Relaxed surfaces of AcTeNaSe (R3m)

Miller indices refer to the conventional cell with roughly a = 4.6 Å, c = 21.2 Å. A slab's termination, or an adsorbate's site, needn't be the most stable one. Unless it was free, the lattice is the bulk crystal's, which may come from another functional.

A (0001) slab (4 Ac, 4 Na, 4 Se and 4 Te atoms), relaxed in r2SCAN+rVV10 with the first 6 atoms held:
16
Lattice="4.6191 0 0 0 8.0005 0 0 0 30.1143" pbc="T T F"
Se 0 0 13.277
Se 2.31 4 13.277
Na 0 2.667 15.057
Na 2.31 6.667 15.057
Te 2.31 1.333 16.852
Te 0 5.334 16.852
Na 0 0.045 8.344
Te 0 2.698 9.701
Te 2.31 6.635 9.655
Ac 2.31 1.353 11.643
Ac 0 5.316 11.646
Ac 0 7.974 18.767
Ac 2.31 4.042 18.863
Se 2.31 6.723 20.405
Se 0 2.599 20.512
Na 2.31 1.272 21.687

A (11-20) slab (7 Ac, 7 Na, 7 Se and 7 Te atoms), relaxed in r2SCAN+rVV10:
28
Lattice="7.6379 0 0 -2.7935 7.497 0 0 0 29.6573" pbc="T T F"
Te 4.977 1.819 7.701
Se -0.419 5.691 8.055
Ac 4.842 7.463 8.059
Na 2.274 3.634 8.207
Na 3.653 0.009 10.021
Ac 6.207 3.733 10.089
Se 1.043 1.787 10.184
Te 3.426 5.592 10.222
Te 4.844 1.772 12.488
Se -0.397 5.5 12.531
Na 2.217 3.684 12.571
Ac -2.761 7.487 12.556
Se 1.053 1.809 14.829
Ac 6.199 3.707 14.829
Te 3.443 5.562 14.829
Na 0.841 7.397 14.829
Na 2.217 3.684 17.086
Se -0.397 5.5 17.126
Ac -2.761 7.487 17.102
Te 4.844 1.772 17.169
Te 3.426 5.592 19.435
Se 1.043 1.787 19.473
Na 3.653 0.009 19.636
Ac 6.207 3.733 19.568
Na 2.274 3.634 21.45
Se -0.419 5.691 21.602
Ac 4.842 7.463 21.598
Te 4.977 1.819 21.956

A (0001) slab (2 Ac, 2 Na, 2 Se and 2 Te atoms), relaxed in r2SCAN+rVV10 with the first 4 atoms held:
8
Lattice="4.6191 0 0 -2.3095 4.0003 0 0 0 28.3344" pbc="T T F"
Ac 2.31 1.333 11.675
Se 0 0 13.277
Na 0 2.667 15.057
Te 2.31 1.333 16.852
Na 0 0 8.073
Te 0 2.667 9.561
Ac 0 0 19.026
Se 0 2.667 20.373

A (10-14) slab (5 Ac, 5 Na, 5 Se and 5 Te atoms), relaxed in r2SCAN+rVV10 with the first 4 atoms held:
20
Lattice="4.6191 0 0 0 8.926 0 0 0 28.7473" pbc="T T F"
Ac 0 4.781 14.315
Na 0 0.161 14.432
Te 2.31 2.398 14.429
Se 2.31 6.863 14.427
Te 2.31 6.558 7.777
Se 2.31 2.03 8.047
Ac 0 8.841 8.019
Na 0 4.381 8.097
Ac 2.31 2.38 11.117
Na 2.31 6.637 11.078
Se 0 4.452 11.195
Te 0 8.888 11.228
Se 0 0.299 17.609
Te 0 4.759 17.597
Ac 2.31 7.127 17.562
Na 2.31 2.531 17.69
Ac 0 0.662 20.623
Se 2.31 2.614 20.743
Na 0 4.789 20.75
Te 2.31 7.174 20.894

A (10-17) slab (12 Ac, 12 Na, 12 Se and 12 Te atoms), relaxed in r2SCAN+rVV10 with the first 22 atoms held:
48
Lattice="9.2382 0 0 -2.3095 11.7621 0 0 0 30.4048" pbc="T T F"
Te 0 3.151 12.155
Te 4.619 3.151 12.155
Na 2.31 1.001 12.768
Na 6.929 1.001 12.768
Se 2.31 10.622 13.369
Se 6.929 10.622 13.369
Ac 0 8.588 13.83
Ac 4.619 8.588 13.83
Te 2.31 6.326 14.589
Te 6.929 6.326 14.589
Na 0 4.175 15.202
Na 4.619 4.175 15.202
Se 2.31 2.034 15.803
Se 6.929 2.034 15.803
Ac 0 0.001 16.264
Ac 4.619 0.001 16.264
Te 0 9.5 17.023
Te 4.619 9.5 17.023
Na 2.31 7.35 17.637
Na 6.929 7.35 17.637
Se 0 5.208 18.238
Se 4.619 5.208 18.238
Na -0.001 6.033 8.219
Se 2.226 4.197 8.551
Se 7.014 4.195 8.552
Ac 0.004 2.113 9.141
Ac 4.617 2.251 9.071
Te 0.052 11.681 9.506
Te 4.566 11.703 9.499
Na 6.888 9.793 10.448
Na 2.345 9.76 10.45
Se 0 7.471 10.838
Se 4.619 7.503 10.95
Ac 2.338 5.451 11.381
Ac 6.9 5.452 11.38
Ac 2.29 3.153 18.791
Ac 6.949 3.154 18.793
Te 0.001 0.876 19.456
Te 4.619 0.859 19.514
Na -0.048 10.338 20.019
Na 4.671 10.348 20.008
Se 2.293 8.371 20.59
Se 6.943 8.357 20.582
Ac 0.003 6.43 21.013
Ac 4.615 6.458 20.986
Te 2.307 4.245 21.927
Te 6.93 4.249 21.927
Na 4.62 2.346 22.245
